Relaxed structures from a DFT study of these cases:
- a 2-atom Mg cluster on W(110)
- a single Mg adatom on W(110)
- a 3-atom Mg cluster on W(110)
- a 4-atom Mg cluster on W(110)
- a 5-atom Mg cluster on W(110)
- a 6-atom Mg cluster on W(110)

They can include metastable forms and reference structures, such as a clean host or a free molecule. Learned potentials proposed many of the starting structures, and made any amorphous part.

A slab (MgW96), relaxed in r2SCAN+rVV10 with the first 48 atoms held:
97
Lattice="10.9521 -7.7443 0 7.3014 10.3257 0 0 0 25.2" pbc="T T F"
W 7.301 -5.163 2
W 10.039 -5.163 2
W 3.651 -2.581 2
W 6.389 -2.581 2
W 9.127 -2.581 2
W 11.865 -2.581 2
W 0 0 2
W 2.738 0 2
W 5.476 0 2
W 8.214 0 2
W 10.952 0 2
W 13.69 0 2
W 1.825 2.581 2
W 4.563 2.581 2
W 7.301 2.581 2
W 10.039 2.581 2
W 12.778 2.581 2
W 15.516 2.581 2
W 3.651 5.163 2
W 6.389 5.163 2
W 9.127 5.163 2
W 11.865 5.163 2
W 5.476 7.744 2
W 8.214 7.744 2
W 9.127 -6.454 4.236
W 5.476 -3.872 4.236
W 8.214 -3.872 4.236
W 10.952 -3.872 4.236
W 1.825 -1.291 4.236
W 4.563 -1.291 4.236
W 7.301 -1.291 4.236
W 10.039 -1.291 4.236
W 12.778 -1.291 4.236
W 0.913 1.291 4.236
W 3.651 1.291 4.236
W 6.389 1.291 4.236
W 9.127 1.291 4.236
W 11.865 1.291 4.236
W 14.603 1.291 4.236
W 2.738 3.872 4.236
W 5.476 3.872 4.236
W 8.214 3.872 4.236
W 10.952 3.872 4.236
W 13.69 3.872 4.236
W 4.563 6.454 4.236
W 7.301 6.454 4.236
W 10.039 6.454 4.236
W 6.389 9.035 4.236
W 7.306 -5.156 6.469
W 10.043 -5.162 6.479
W 3.649 -2.581 6.481
W 6.388 -2.578 6.479
W 9.127 -2.581 6.479
W 11.865 -2.585 6.479
W 0.001 -0.001 6.481
W 2.738 0 6.48
W 5.474 0.001 6.48
W 8.21 -0.001 6.479
W 10.947 -0.007 6.468
W 13.693 -0.006 6.477
W 16.425 0.002 6.487
W 1.827 2.58 6.48
W 4.563 2.582 6.48
W 7.301 2.583 6.481
W 10.033 2.582 6.477
W 12.778 2.582 6.472
W 15.522 2.58 6.477
W 3.652 5.163 6.481
W 6.388 5.163 6.483
W 9.129 5.161 6.486
W 11.862 5.169 6.477
W 8.214 7.745 6.483
W 8.213 -3.873 8.633
W 10.954 -3.873 8.64
W 4.561 -1.291 8.643
W 7.3 -1.29 8.641
W 10.04 -1.288 8.635
W 12.786 -1.294 8.645
W 0.913 1.288 8.643
W 3.65 1.291 8.642
W 6.387 1.293 8.642
W 9.121 1.297 8.646
W 11.843 1.261 8.622
W 2.741 3.872 8.643
W 5.478 3.875 8.646
W 8.216 3.878 8.648
W 13.709 3.901 8.627
W 16.433 3.865 8.647
W 4.569 6.458 8.65
W 7.301 6.453 8.647
W 10.034 6.451 8.648
W 12.769 6.456 8.648
W 6.388 9.028 8.648
W 9.125 9.033 8.646
W 14.595 1.296 8.679
W 10.96 3.866 8.677
Mg 12.772 2.568 10.882

A slab (MgW96), relaxed in RPBE with the first 48 atoms held:
97
Lattice="11.0765 -7.8323 0 7.3843 10.443 0 0 0 25.4863" pbc="T T F"
W 7.384 -5.222 2.023
W 10.153 -5.222 2.023
W 3.692 -2.61 2.023
W 6.462 -2.61 2.023
W 9.231 -2.61 2.023
W 12 -2.61 2.023
W 0 0 2.023
W 2.769 0 2.023
W 5.538 0 2.023
W 8.307 0 2.023
W 11.076 0 2.023
W 13.846 0 2.023
W 1.846 2.61 2.023
W 4.615 2.61 2.023
W 7.384 2.61 2.023
W 10.153 2.61 2.023
W 12.923 2.61 2.023
W 15.692 2.61 2.023
W 3.693 5.222 2.023
W 6.462 5.222 2.023
W 9.231 5.222 2.023
W 12 5.222 2.023
W 5.538 7.832 2.023
W 8.307 7.832 2.023
W 9.231 -6.527 4.284
W 5.538 -3.916 4.284
W 8.307 -3.916 4.284
W 11.076 -3.916 4.284
W 1.846 -1.306 4.284
W 4.615 -1.306 4.284
W 7.384 -1.306 4.284
W 10.153 -1.306 4.284
W 12.923 -1.306 4.284
W 0.923 1.306 4.284
W 3.692 1.306 4.284
W 6.462 1.306 4.284
W 9.231 1.306 4.284
W 12 1.306 4.284
W 14.769 1.306 4.284
W 2.769 3.916 4.284
W 5.538 3.916 4.284
W 8.307 3.916 4.284
W 11.076 3.916 4.284
W 13.846 3.916 4.284
W 4.615 6.527 4.284
W 7.384 6.527 4.284
W 10.153 6.527 4.284
W 6.462 9.138 4.284
W 7.389 -5.215 6.541
W 11.071 -0.007 6.54
W 13.849 -0.006 6.549
W 10.147 2.612 6.549
W 12.923 2.611 6.544
W 15.699 2.61 6.549
W 11.996 5.228 6.549
W 10.157 -5.221 6.551
W 3.691 -2.611 6.553
W 6.46 -2.607 6.551
W 9.23 -2.611 6.551
W 12 -2.614 6.551
W 0.001 -0.001 6.553
W 2.769 0 6.552
W 5.537 0.001 6.552
W 8.304 0 6.551
W 16.611 0.002 6.559
W 1.848 2.61 6.552
W 4.615 2.611 6.552
W 7.384 2.612 6.553
W 3.694 5.221 6.553
W 6.461 5.221 6.555
W 9.233 5.219 6.558
W 8.307 7.833 6.555
W 8.306 -3.917 8.724
W 11.078 -3.917 8.731
W 4.613 -1.305 8.733
W 7.383 -1.304 8.732
W 10.155 -1.303 8.726
W 12.931 -1.309 8.736
W 0.924 1.302 8.734
W 3.692 1.306 8.732
W 6.46 1.308 8.733
W 9.225 1.312 8.737
W 11.977 1.275 8.713
W 2.772 3.916 8.733
W 5.54 3.919 8.737
W 8.309 3.922 8.739
W 13.865 3.945 8.717
W 16.619 3.909 8.738
W 4.621 6.531 8.74
W 7.384 6.527 8.737
W 10.148 6.524 8.738
W 12.914 6.529 8.738
W 6.461 9.131 8.739
W 9.229 9.136 8.737
W 14.761 1.311 8.77
W 11.084 3.91 8.767
Mg 12.917 2.597 10.998

A slab (MgW96), relaxed in PBEsol with the first 48 atoms held:
97
Lattice="10.9275 -7.7269 0 7.285 10.3025 0 0 0 25.1433" pbc="T T F"
W 7.285 -5.151 1.995
W 10.017 -5.151 1.995
W 3.643 -2.575 1.995
W 6.375 -2.575 1.995
W 9.106 -2.575 1.995
W 11.838 -2.575 1.995
W 0 0 1.995
W 2.732 0 1.995
W 5.464 0 1.995
W 8.195 0 1.995
W 10.927 0 1.995
W 13.659 0 1.995
W 1.821 2.575 1.995
W 4.553 2.575 1.995
W 7.285 2.575 1.995
W 10.017 2.575 1.995
W 12.749 2.575 1.995
W 15.481 2.575 1.995
W 3.643 5.151 1.995
W 6.375 5.151 1.995
W 9.106 5.151 1.995
W 11.838 5.151 1.995
W 5.464 7.727 1.995
W 8.195 7.727 1.995
W 9.106 -6.439 4.227
W 5.464 -3.863 4.227
W 8.195 -3.863 4.227
W 10.927 -3.863 4.227
W 1.821 -1.288 4.227
W 4.553 -1.288 4.227
W 7.285 -1.288 4.227
W 10.017 -1.288 4.227
W 12.749 -1.288 4.227
W 0.911 1.288 4.227
W 3.643 1.288 4.227
W 6.375 1.288 4.227
W 9.106 1.288 4.227
W 11.838 1.288 4.227
W 14.57 1.288 4.227
W 2.732 3.863 4.227
W 5.464 3.863 4.227
W 8.195 3.863 4.227
W 10.927 3.863 4.227
W 13.659 3.863 4.227
W 4.553 6.439 4.227
W 7.285 6.44 4.227
W 10.017 6.44 4.227
W 6.375 9.015 4.227
W 7.29 -5.145 6.45
W 10.922 -0.007 6.448
W 10.02 -5.151 6.46
W 3.641 -2.575 6.461
W 6.373 -2.572 6.46
W 9.106 -2.575 6.459
W 11.839 -2.579 6.459
W 0.001 -0.001 6.461
W 2.732 0 6.46
W 5.462 0.001 6.46
W 8.192 0 6.459
W 13.663 -0.006 6.457
W 16.388 0.002 6.467
W 1.823 2.574 6.46
W 4.553 2.576 6.461
W 7.284 2.577 6.461
W 10.01 2.576 6.457
W 12.749 2.576 6.453
W 15.488 2.575 6.458
W 9.109 5.149 6.466
W 3.644 5.151 6.461
W 6.374 5.151 6.463
W 11.835 5.157 6.458
W 8.196 7.727 6.463
W 8.194 -3.864 8.607
W 10.929 -3.864 8.614
W 4.551 -1.288 8.617
W 7.284 -1.287 8.615
W 10.018 -1.285 8.609
W 12.757 -1.291 8.619
W 0.911 1.285 8.617
W 3.642 1.288 8.616
W 6.373 1.29 8.616
W 9.101 1.294 8.62
W 11.816 1.258 8.596
W 2.735 3.863 8.617
W 5.465 3.866 8.62
W 8.197 3.87 8.622
W 13.678 3.892 8.6
W 16.396 3.856 8.621
W 4.559 6.443 8.623
W 7.285 6.439 8.621
W 10.012 6.436 8.621
W 12.74 6.441 8.621
W 6.374 9.008 8.622
W 9.105 9.013 8.62
W 14.563 1.294 8.653
W 10.935 3.858 8.65
Mg 12.743 2.562 10.851

A slab (Mg2W96), relaxed in r2SCAN+rVV10 with the first 48 atoms held:
98
Lattice="10.9521 -7.7443 0 7.3014 10.3257 0 0 0 25.2" pbc="T T F"
W 7.301 -5.163 2
W 10.039 -5.163 2
W 3.651 -2.581 2
W 6.389 -2.581 2
W 9.127 -2.581 2
W 11.865 -2.581 2
W 0 0 2
W 2.738 0 2
W 5.476 0 2
W 8.214 0 2
W 10.952 0 2
W 13.69 0 2
W 1.825 2.581 2
W 4.563 2.581 2
W 7.301 2.581 2
W 10.039 2.581 2
W 12.778 2.581 2
W 15.516 2.581 2
W 3.651 5.163 2
W 6.389 5.163 2
W 9.127 5.163 2
W 11.865 5.163 2
W 5.476 7.744 2
W 8.214 7.744 2
W 9.127 -6.454 4.236
W 5.476 -3.872 4.236
W 8.214 -3.872 4.236
W 10.952 -3.872 4.236
W 1.825 -1.291 4.236
W 4.563 -1.291 4.236
W 7.301 -1.291 4.236
W 10.039 -1.291 4.236
W 12.778 -1.291 4.236
W 0.913 1.291 4.236
W 3.651 1.291 4.236
W 6.389 1.291 4.236
W 9.127 1.291 4.236
W 11.865 1.291 4.236
W 14.603 1.291 4.236
W 2.738 3.872 4.236
W 5.476 3.872 4.236
W 8.214 3.872 4.236
W 10.952 3.872 4.236
W 13.69 3.872 4.236
W 4.563 6.454 4.236
W 7.301 6.454 4.236
W 10.039 6.454 4.236
W 6.389 9.035 4.236
W 7.298 -5.16 6.478
W 10.037 -5.166 6.468
W 3.651 -2.581 6.48
W 6.387 -2.58 6.48
W 9.122 -2.58 6.48
W 11.864 -2.583 6.469
W 0.004 -0.003 6.478
W 2.74 -0.001 6.48
W 5.476 0 6.482
W 8.215 0.001 6.482
W 10.947 0.004 6.474
W 13.691 0.001 6.469
W 1.828 2.577 6.48
W 4.564 2.583 6.482
W 7.301 2.581 6.484
W 10.04 2.58 6.482
W 12.775 2.586 6.48
W 15.518 2.585 6.468
W 3.656 5.159 6.474
W 6.388 5.162 6.482
W 9.126 5.163 6.482
W 11.862 5.164 6.48
W 5.481 7.743 6.48
W 8.216 7.742 6.48
W 9.127 -6.454 8.632
W 5.471 -3.869 8.643
W 8.207 -3.867 8.648
W 10.926 -3.91 8.625
W 1.83 -1.294 8.643
W 4.564 -1.29 8.646
W 7.296 -1.286 8.645
W 0.92 1.286 8.648
W 3.656 1.287 8.645
W 6.388 1.29 8.649
W 9.126 1.291 8.646
W 14.628 1.328 8.627
W 5.477 3.872 8.647
W 8.214 3.873 8.649
W 10.946 3.875 8.644
W 13.683 3.877 8.649
W 7.307 6.449 8.645
W 10.039 6.453 8.646
W 6.395 9.03 8.648
W 10.028 -1.297 8.663
W 12.776 -1.292 8.662
W 11.867 1.302 8.664
W 2.736 3.86 8.663
W 4.575 6.459 8.662
Mg 11.837 -2.621 10.899
Mg 13.723 0.023 10.9

A slab (Mg2W96), relaxed in RPBE with the first 48 atoms held:
98
Lattice="11.0765 -7.8323 0 7.3843 10.443 0 0 0 25.4863" pbc="T T F"
W 7.384 -5.222 2.023
W 10.153 -5.222 2.023
W 3.692 -2.61 2.023
W 6.462 -2.61 2.023
W 9.231 -2.61 2.023
W 12 -2.61 2.023
W 0 0 2.023
W 2.769 0 2.023
W 5.538 0 2.023
W 8.307 0 2.023
W 11.076 0 2.023
W 13.846 0 2.023
W 1.846 2.61 2.023
W 4.615 2.61 2.023
W 7.384 2.61 2.023
W 10.153 2.61 2.023
W 12.923 2.61 2.023
W 15.692 2.61 2.023
W 3.693 5.222 2.023
W 6.462 5.222 2.023
W 9.231 5.222 2.023
W 12 5.222 2.023
W 5.538 7.832 2.023
W 8.307 7.832 2.023
W 9.231 -6.527 4.284
W 5.538 -3.916 4.284
W 8.307 -3.916 4.284
W 11.076 -3.916 4.284
W 1.846 -1.306 4.284
W 4.615 -1.306 4.284
W 7.384 -1.306 4.284
W 10.153 -1.306 4.284
W 12.923 -1.306 4.284
W 0.923 1.306 4.284
W 3.692 1.306 4.284
W 6.462 1.306 4.284
W 9.231 1.306 4.284
W 12 1.306 4.284
W 14.769 1.306 4.284
W 2.769 3.916 4.284
W 5.538 3.916 4.284
W 8.307 3.916 4.284
W 11.076 3.916 4.284
W 13.846 3.916 4.284
W 4.615 6.527 4.284
W 7.384 6.527 4.284
W 10.153 6.527 4.284
W 6.462 9.138 4.284
W 10.151 -5.226 6.54
W 11.998 -2.612 6.542
W 11.072 0.004 6.547
W 13.847 0.002 6.542
W 15.695 2.615 6.54
W 3.697 5.218 6.546
W 7.381 -5.219 6.55
W 3.692 -2.611 6.553
W 6.46 -2.609 6.553
W 9.226 -2.61 6.554
W 0.004 -0.002 6.55
W 2.771 -0.001 6.553
W 5.539 0 6.555
W 8.309 0 6.556
W 1.848 2.607 6.554
W 4.614 2.612 6.556
W 7.384 2.611 6.557
W 10.155 2.609 6.556
W 12.921 2.615 6.554
W 6.459 5.222 6.556
W 9.23 5.221 6.554
W 11.997 5.223 6.553
W 5.543 7.832 6.554
W 8.309 7.83 6.553
W 9.23 -6.527 8.722
W 11.051 -3.952 8.726
W 5.534 -3.913 8.734
W 8.3 -3.911 8.739
W 1.85 -1.308 8.735
W 4.615 -1.305 8.737
W 7.38 -1.302 8.737
W 12.922 -1.305 8.75
W 0.93 1.301 8.739
W 3.697 1.302 8.737
W 6.461 1.305 8.739
W 9.231 1.305 8.738
W 14.793 1.341 8.726
W 5.538 3.916 8.738
W 8.308 3.917 8.739
W 11.072 3.919 8.736
W 13.839 3.921 8.739
W 7.389 6.524 8.737
W 10.153 6.527 8.736
W 6.468 9.133 8.739
W 10.143 -1.313 8.755
W 12.004 1.318 8.755
W 2.766 3.903 8.755
W 4.627 6.535 8.754
Mg 11.988 -2.634 11.035
Mg 13.867 0.013 11.035

A slab (Mg2W96), relaxed in PBEsol with the first 48 atoms held:
98
Lattice="10.9275 -7.7269 0 7.285 10.3025 0 0 0 25.1433" pbc="T T F"
W 7.285 -5.151 1.995
W 10.017 -5.151 1.995
W 3.643 -2.575 1.995
W 6.375 -2.575 1.995
W 9.106 -2.575 1.995
W 11.838 -2.575 1.995
W 0 0 1.995
W 2.732 0 1.995
W 5.464 0 1.995
W 8.195 0 1.995
W 10.927 0 1.995
W 13.659 0 1.995
W 1.821 2.575 1.995
W 4.553 2.575 1.995
W 7.285 2.575 1.995
W 10.017 2.575 1.995
W 12.749 2.575 1.995
W 15.481 2.575 1.995
W 3.643 5.151 1.995
W 6.375 5.151 1.995
W 9.106 5.151 1.995
W 11.838 5.151 1.995
W 5.464 7.727 1.995
W 8.195 7.727 1.995
W 9.106 -6.439 4.227
W 5.464 -3.863 4.227
W 8.195 -3.863 4.227
W 10.927 -3.863 4.227
W 1.821 -1.288 4.227
W 4.553 -1.288 4.227
W 7.285 -1.288 4.227
W 10.017 -1.288 4.227
W 12.749 -1.288 4.227
W 0.911 1.288 4.227
W 3.643 1.288 4.227
W 6.375 1.288 4.227
W 9.106 1.288 4.227
W 11.838 1.288 4.227
W 14.57 1.288 4.227
W 2.732 3.863 4.227
W 5.464 3.863 4.227
W 8.195 3.863 4.227
W 10.927 3.863 4.227
W 13.659 3.863 4.227
W 4.553 6.439 4.227
W 7.285 6.44 4.227
W 10.017 6.44 4.227
W 6.375 9.015 4.227
W 10.014 -5.155 6.448
W 11.837 -2.577 6.449
W 13.66 0.002 6.45
W 15.483 2.579 6.449
W 7.281 -5.149 6.458
W 3.642 -2.576 6.461
W 6.372 -2.574 6.46
W 9.101 -2.575 6.46
W 0.004 -0.003 6.458
W 2.734 -0.001 6.46
W 5.464 0 6.462
W 8.197 0.001 6.463
W 10.922 0.004 6.455
W 1.824 2.571 6.46
W 4.553 2.577 6.463
W 7.285 2.576 6.465
W 10.017 2.575 6.463
W 12.746 2.58 6.461
W 3.647 5.147 6.455
W 6.373 5.151 6.462
W 9.106 5.151 6.462
W 11.836 5.153 6.46
W 5.468 7.726 6.461
W 8.197 7.725 6.461
W 9.106 -6.439 8.606
W 5.459 -3.86 8.617
W 8.189 -3.858 8.622
W 10.901 -3.901 8.599
W 1.826 -1.291 8.617
W 4.553 -1.287 8.62
W 7.279 -1.283 8.619
W 10.005 -1.294 8.637
W 12.748 -1.289 8.636
W 0.918 1.283 8.622
W 3.648 1.284 8.619
W 6.374 1.287 8.623
W 9.106 1.288 8.62
W 11.84 1.299 8.638
W 14.595 1.325 8.6
W 2.73 3.851 8.637
W 5.464 3.863 8.621
W 8.196 3.864 8.623
W 10.921 3.867 8.618
W 13.652 3.868 8.623
W 4.564 6.445 8.636
W 7.29 6.435 8.619
W 10.016 6.439 8.62
W 6.381 9.009 8.622
Mg 11.811 -2.615 10.868
Mg 13.692 0.023 10.869

A slab (Mg3W96), relaxed in r2SCAN+rVV10 with the first 48 atoms held:
99
Lattice="10.9521 -7.7443 0 7.3014 10.3257 0 0 0 25.2" pbc="T T F"
W 7.301 -5.163 2
W 10.039 -5.163 2
W 3.651 -2.581 2
W 6.389 -2.581 2
W 9.127 -2.581 2
W 11.865 -2.581 2
W 0 0 2
W 2.738 0 2
W 5.476 0 2
W 8.214 0 2
W 10.952 0 2
W 13.69 0 2
W 1.825 2.581 2
W 4.563 2.581 2
W 7.301 2.581 2
W 10.039 2.581 2
W 12.778 2.581 2
W 15.516 2.581 2
W 3.651 5.163 2
W 6.389 5.163 2
W 9.127 5.163 2
W 11.865 5.163 2
W 5.476 7.744 2
W 8.214 7.744 2
W 9.127 -6.454 4.236
W 5.476 -3.872 4.236
W 8.214 -3.872 4.236
W 10.952 -3.872 4.236
W 1.825 -1.291 4.236
W 4.563 -1.291 4.236
W 7.301 -1.291 4.236
W 10.039 -1.291 4.236
W 12.778 -1.291 4.236
W 0.913 1.291 4.236
W 3.651 1.291 4.236
W 6.389 1.291 4.236
W 9.127 1.291 4.236
W 11.865 1.291 4.236
W 14.603 1.291 4.236
W 2.738 3.872 4.236
W 5.476 3.872 4.236
W 8.214 3.872 4.236
W 10.952 3.872 4.236
W 13.69 3.872 4.236
W 4.563 6.454 4.236
W 7.301 6.454 4.236
W 10.039 6.454 4.236
W 6.389 9.035 4.236
W 7.302 -5.162 6.481
W 10.04 -5.162 6.484
W 12.775 -5.162 6.477
W 3.651 -2.581 6.47
W 6.392 -2.583 6.478
W 9.129 -2.583 6.476
W 11.865 -2.582 6.484
W 0 0.001 6.481
W 2.735 0.002 6.478
W 5.476 0 6.469
W 8.217 -0.002 6.478
W 10.952 -0.001 6.481
W 13.69 0 6.482
W 16.426 0.001 6.481
W 4.56 2.583 6.478
W 7.301 2.581 6.47
W 10.045 2.578 6.479
W 12.779 2.58 6.48
W 15.516 2.582 6.483
W 3.65 5.162 6.481
W 6.383 5.167 6.479
W 9.127 5.163 6.459
W 11.87 5.159 6.48
W 8.208 7.748 6.48
W 11.86 -6.455 8.643
W 8.214 -3.877 8.643
W 13.69 -3.867 8.643
W 7.321 -1.304 8.645
W 10.044 -1.289 8.643
W 12.778 -1.29 8.648
W 15.508 -1.284 8.646
W 3.632 1.304 8.646
W 11.873 1.286 8.646
W 14.603 1.291 8.648
W 17.333 1.296 8.646
W 8.242 3.912 8.622
W 13.697 3.866 8.646
W 16.427 3.871 8.649
W 10.011 6.413 8.622
W 10.952 -3.872 8.651
W 4.559 -1.298 8.67
W 6.395 1.299 8.672
W 9.137 1.295 8.665
W 5.476 3.883 8.665
W 10.963 3.863 8.657
W 12.776 6.443 8.668
W 7.289 6.462 8.657
W 9.117 9.03 8.667
Mg 5.477 -0.001 10.942
Mg 7.323 2.617 10.898
Mg 10.925 7.716 10.898

A slab (Mg3W96), relaxed in r2SCAN+rVV10 with the first 48 atoms held:
99
Lattice="10.9521 -7.7443 0 7.3014 10.3257 0 0 0 25.2" pbc="T T F"
W 7.301 -5.163 2
W 10.039 -5.163 2
W 3.651 -2.581 2
W 6.389 -2.581 2
W 9.127 -2.581 2
W 11.865 -2.581 2
W 0 0 2
W 2.738 0 2
W 5.476 0 2
W 8.214 0 2
W 10.952 0 2
W 13.69 0 2
W 1.825 2.581 2
W 4.563 2.581 2
W 7.301 2.581 2
W 10.039 2.581 2
W 12.778 2.581 2
W 15.516 2.581 2
W 3.651 5.163 2
W 6.389 5.163 2
W 9.127 5.163 2
W 11.865 5.163 2
W 5.476 7.744 2
W 8.214 7.744 2
W 9.127 -6.454 4.236
W 5.476 -3.872 4.236
W 8.214 -3.872 4.236
W 10.952 -3.872 4.236
W 1.825 -1.291 4.236
W 4.563 -1.291 4.236
W 7.301 -1.291 4.236
W 10.039 -1.291 4.236
W 12.778 -1.291 4.236
W 0.913 1.291 4.236
W 3.651 1.291 4.236
W 6.389 1.291 4.236
W 9.127 1.291 4.236
W 11.865 1.291 4.236
W 14.603 1.291 4.236
W 2.738 3.872 4.236
W 5.476 3.872 4.236
W 8.214 3.872 4.236
W 10.952 3.872 4.236
W 13.69 3.872 4.236
W 4.563 6.454 4.236
W 7.301 6.454 4.236
W 10.039 6.454 4.236
W 6.389 9.035 4.236
W 7.301 -5.161 6.474
W 10.041 -5.164 6.476
W 6.384 -2.578 6.472
W 9.125 -2.582 6.474
W 11.869 -2.583 6.479
W 0 0.002 6.484
W 2.739 0 6.486
W 5.479 0.003 6.479
W 8.215 0.006 6.473
W 10.956 0.003 6.464
W 13.696 -0.004 6.477
W 1.823 2.581 6.484
W 4.561 2.58 6.481
W 7.299 2.586 6.479
W 10.035 2.585 6.477
W 12.776 2.576 6.465
W 15.518 2.578 6.479
W 3.653 5.161 6.479
W 6.387 5.164 6.479
W 9.121 5.163 6.479
W 11.859 5.16 6.473
W 5.479 7.743 6.479
W 8.214 7.746 6.481
W 10.95 7.741 6.48
W 11.859 -6.45 8.649
W 1.829 -1.287 8.65
W 10.078 -1.253 8.624
W 12.787 -1.3 8.648
W 3.648 1.286 8.65
W 6.377 1.298 8.647
W 9.121 1.294 8.642
W 11.867 1.289 8.628
W 14.615 1.284 8.648
W 13.667 3.824 8.624
W 2.739 3.869 8.645
W 5.475 3.873 8.644
W 8.207 3.877 8.639
W 10.946 3.877 8.642
W 4.566 6.452 8.642
W 7.3 6.455 8.644
W 10.029 6.463 8.647
W 6.392 9.036 8.645
W 8.211 -3.87 8.678
W 10.957 -3.862 8.669
W 4.571 -1.296 8.669
W 7.345 -1.24 8.67
W 16.42 3.864 8.669
W 12.745 6.396 8.669
Mg 9.215 -2.538 10.928
Mg 6.111 -2.385 10.932
Mg 14.592 5.066 10.928

A slab (Mg3W96), relaxed in r2SCAN+rVV10 with the first 48 atoms held:
99
Lattice="10.9521 -7.7443 0 7.3014 10.3257 0 0 0 25.2" pbc="T T F"
W 7.301 -5.163 2
W 10.039 -5.163 2
W 3.651 -2.581 2
W 6.389 -2.581 2
W 9.127 -2.581 2
W 11.865 -2.581 2
W 0 0 2
W 2.738 0 2
W 5.476 0 2
W 8.214 0 2
W 10.952 0 2
W 13.69 0 2
W 1.825 2.581 2
W 4.563 2.581 2
W 7.301 2.581 2
W 10.039 2.581 2
W 12.778 2.581 2
W 15.516 2.581 2
W 3.651 5.163 2
W 6.389 5.163 2
W 9.127 5.163 2
W 11.865 5.163 2
W 5.476 7.744 2
W 8.214 7.744 2
W 9.127 -6.454 4.236
W 5.476 -3.872 4.236
W 8.214 -3.872 4.236
W 10.952 -3.872 4.236
W 1.825 -1.291 4.236
W 4.563 -1.291 4.236
W 7.301 -1.291 4.236
W 10.039 -1.291 4.236
W 12.778 -1.291 4.236
W 0.913 1.291 4.236
W 3.651 1.291 4.236
W 6.389 1.291 4.236
W 9.127 1.291 4.236
W 11.865 1.291 4.236
W 14.603 1.291 4.236
W 2.738 3.872 4.236
W 5.476 3.872 4.236
W 8.214 3.872 4.236
W 10.952 3.872 4.236
W 13.69 3.872 4.236
W 4.563 6.454 4.236
W 7.301 6.454 4.236
W 10.039 6.454 4.236
W 6.389 9.035 4.236
W 7.301 -5.16 6.479
W 10.04 -5.163 6.478
W 3.651 -2.582 6.481
W 6.387 -2.58 6.48
W 9.124 -2.582 6.479
W 11.86 -2.588 6.468
W 0.003 0.001 6.479
W 2.739 -0.001 6.48
W 5.476 0 6.481
W 8.214 0.001 6.481
W 10.947 0 6.477
W 13.69 0 6.47
W 1.826 2.579 6.479
W 4.564 2.582 6.481
W 7.301 2.581 6.483
W 10.042 2.58 6.485
W 12.776 2.586 6.477
W 15.52 2.588 6.468
W 3.653 5.158 6.477
W 6.386 5.165 6.485
W 9.127 5.163 6.482
W 11.864 5.163 6.481
W 5.482 7.744 6.477
W 8.214 7.743 6.481
W 5.474 -3.872 8.643
W 8.213 -3.872 8.641
W 10.955 -3.868 8.636
W 1.826 -1.293 8.643
W 4.563 -1.291 8.644
W 7.301 -1.289 8.643
W 10.038 -1.284 8.647
W 12.761 -1.314 8.629
W 0.913 1.29 8.641
W 3.653 1.291 8.643
W 6.389 1.292 8.647
W 9.129 1.296 8.647
W 14.619 1.315 8.629
W 2.745 3.874 8.648
W 5.48 3.875 8.647
W 8.214 3.872 8.647
W 10.948 3.869 8.647
W 13.683 3.871 8.648
W 16.425 3.868 8.636
W 7.3 6.449 8.647
W 10.039 6.453 8.647
W 6.39 9.028 8.648
W 15.505 -1.283 8.674
W 11.876 1.283 8.674
Mg 13.702 -0.005 10.947
Mg 13.629 -0.155 13.931
Mg 13.499 -0.331 17.136

A slab (Mg3W96), relaxed in RPBE with the first 48 atoms held:
99
Lattice="11.0765 -7.8323 0 7.3843 10.443 0 0 0 25.4863" pbc="T T F"
W 7.384 -5.222 2.023
W 10.153 -5.222 2.023
W 3.692 -2.61 2.023
W 6.462 -2.61 2.023
W 9.231 -2.61 2.023
W 12 -2.61 2.023
W 0 0 2.023
W 2.769 0 2.023
W 5.538 0 2.023
W 8.307 0 2.023
W 11.076 0 2.023
W 13.846 0 2.023
W 1.846 2.61 2.023
W 4.615 2.61 2.023
W 7.384 2.61 2.023
W 10.153 2.61 2.023
W 12.923 2.61 2.023
W 15.692 2.61 2.023
W 3.693 5.222 2.023
W 6.462 5.222 2.023
W 9.231 5.222 2.023
W 12 5.222 2.023
W 5.538 7.832 2.023
W 8.307 7.832 2.023
W 9.231 -6.527 4.284
W 5.538 -3.916 4.284
W 8.307 -3.916 4.284
W 11.076 -3.916 4.284
W 1.846 -1.306 4.284
W 4.615 -1.306 4.284
W 7.384 -1.306 4.284
W 10.153 -1.306 4.284
W 12.923 -1.306 4.284
W 0.923 1.306 4.284
W 3.692 1.306 4.284
W 6.462 1.306 4.284
W 9.231 1.306 4.284
W 12 1.306 4.284
W 14.769 1.306 4.284
W 2.769 3.916 4.284
W 5.538 3.916 4.284
W 8.307 3.916 4.284
W 11.076 3.916 4.284
W 13.846 3.916 4.284
W 4.615 6.527 4.284
W 7.384 6.527 4.284
W 10.153 6.527 4.284
W 6.462 9.138 4.284
W 3.692 -2.61 6.543
W 5.538 0 6.54
W 7.384 2.611 6.543
W 9.23 5.222 6.531
W 7.384 -5.22 6.555
W 10.154 -5.221 6.557
W 12.921 -5.221 6.551
W 6.464 -2.613 6.55
W 9.232 -2.612 6.551
W 11.999 -2.611 6.557
W 0.001 0 6.555
W 2.766 0.002 6.55
W 8.31 -0.002 6.55
W 11.075 0 6.555
W 13.845 -0.001 6.555
W 16.613 0.001 6.553
W 4.612 2.613 6.55
W 10.159 2.608 6.553
W 12.924 2.61 6.553
W 15.692 2.612 6.555
W 3.692 5.221 6.555
W 6.457 5.226 6.553
W 12.004 5.218 6.553
W 8.302 7.835 6.553
W 11.996 -6.53 8.735
W 8.306 -3.921 8.735
W 11.076 -3.916 8.74
W 13.847 -3.911 8.735
W 7.403 -1.318 8.737
W 10.158 -1.303 8.735
W 12.924 -1.303 8.739
W 15.686 -1.3 8.738
W 3.674 1.318 8.737
W 12.006 1.302 8.738
W 14.769 1.305 8.739
W 17.531 1.309 8.738
W 11.088 3.908 8.746
W 13.851 3.911 8.738
W 16.613 3.914 8.739
W 8.334 3.954 8.721
W 7.373 6.535 8.746
W 10.127 6.49 8.721
W 4.612 -1.31 8.763
W 6.464 1.31 8.762
W 9.24 1.311 8.758
W 5.54 3.927 8.758
W 12.921 6.516 8.758
W 9.221 9.133 8.758
Mg 7.391 2.626 11.032
Mg 11.064 7.82 11.033
Mg 5.54 0 11.083
